Relaxed crystal structures

Ag2CdGaSe4 (Pmn21), relaxed in r2SCAN+rVV10:
{"group": "Pmn2_1", "cell": {"a": 7.954, "b": 7.41, "c": 6.949}, "sites": [["Ag", "4b", 0.2604, 0.1783, 0], ["Cd", "2a", 0, 0.6473, 0.0176], ["Ga", "2a", 0, 0.3192, 0.5153], ["Se", "2a", 0, 0.3206, 0.1665], ["Se", "2a", 0, 0.6248, 0.6353], ["Se", "4b", 0.2411, 0.1577, 0.6266]]}

Cu3AsS4 (Pmn21), relaxed in PBEsol:
{"group": "Pmn2_1", "cell": {"a": 7.328, "b": 6.356, "c": 6.079}, "sites": [["Cu", "2a", 0, 0.1607, 0], ["Cu", "4b", 0.2496, 0.3282, 0.5045], ["As", "2a", 0, 0.8304, 0.4981], ["S", "2a", 0, 0.1628, 0.3709], ["S", "2a", 0, 0.8279, 0.8703], ["S", "4b", 0.2524, 0.6607, 0.3736]]}

Cu3SbS4 (Pmn21), relaxed in r2SCAN+rVV10:
{"group": "Pmn2_1", "cell": {"a": 7.514, "b": 6.51, "c": 6.243}, "sites": [["Cu", "2a", 0, 0.1664, 0], ["Cu", "4b", 0.2513, 0.3314, 0.4988], ["Sb", "2a", 0, 0.8333, 0.5027], ["S", "2a", 0, 0.1811, 0.6364], ["S", "2a", 0, 0.8326, 0.1142], ["S", "4b", 0.2382, 0.3433, 0.1358]]}
